Relaxed surfaces of CdHgSSe (I212121)

Miller indices refer to the conventional cell with roughly a = 6.0 Å, b = 6.0 Å, c = 12.1 Å. A slab's termination, or an adsorbate's site, needn't be the most stable one. Unless it was free, the lattice is the bulk crystal's, which may come from another functional.

A (001) slab (6 Cd, 6 Hg, 6 S and 6 Se atoms), relaxed in r2SCAN:
24
Lattice="6.0396 0 0 0 6.0386 0 0 0 32.4017" pbc="T T F"
Hg 1.507 5.997 8.477
Se 3.21 1.703 8.591
S 5.88 4.371 8.708
Cd 1.445 2.994 10.189
Cd 4.567 6.037 10.191
S 0.013 1.478 11.67
Se 2.991 4.538 11.705
Hg 4.563 2.939 13.156
Hg 1.492 0.087 13.251
S 3.033 1.527 14.705
Se 6.025 4.519 14.738
Cd 4.413 0 16.201
Cd 1.615 3.019 16.201
Se 6.025 1.519 17.663
S 3.033 4.512 17.697
Hg 4.563 3.1 19.245
Hg 1.492 5.951 19.151
Se 2.991 1.501 20.697
S 0.013 4.56 20.732
Cd 4.567 0.001 22.211
Cd 1.445 3.045 22.212
S 5.88 1.667 23.693
Se 3.21 4.336 23.811
Hg 1.507 0.042 23.924

A (001) slab (6 Cd, 6 Hg, 6 S and 6 Se atoms), relaxed in r2SCAN with the first 12 atoms held:
24
Lattice="6.0396 0 0 0 6.0386 0 0 0 30.8823" pbc="T T F"
Hg 1.51 0.083 11.678
Hg 4.53 2.937 11.678
S 3.02 1.51 13.197
Se 0 4.529 13.202
Cd 4.437 0 14.681
Cd 1.602 3.019 14.681
Se 0 1.51 16.161
S 3.02 4.529 16.166
Hg 4.53 3.102 17.685
Hg 1.51 5.956 17.685
Se 3.02 1.51 19.209
S 0 4.529 19.204
Se 3.02 1.51 7.258
S 0 4.529 7.328
Cd 4.625 0.014 8.64
Cd 1.415 3.005 8.64
S 0 1.51 10.223
Se 3.02 4.529 10.206
Cd 1.424 3.055 20.687
Cd 4.616 6.003 20.687
S 0 1.51 22.159
Se 3.02 4.529 22.224
Hg 2.017 0.648 23.511
Hg 4.023 2.372 23.511
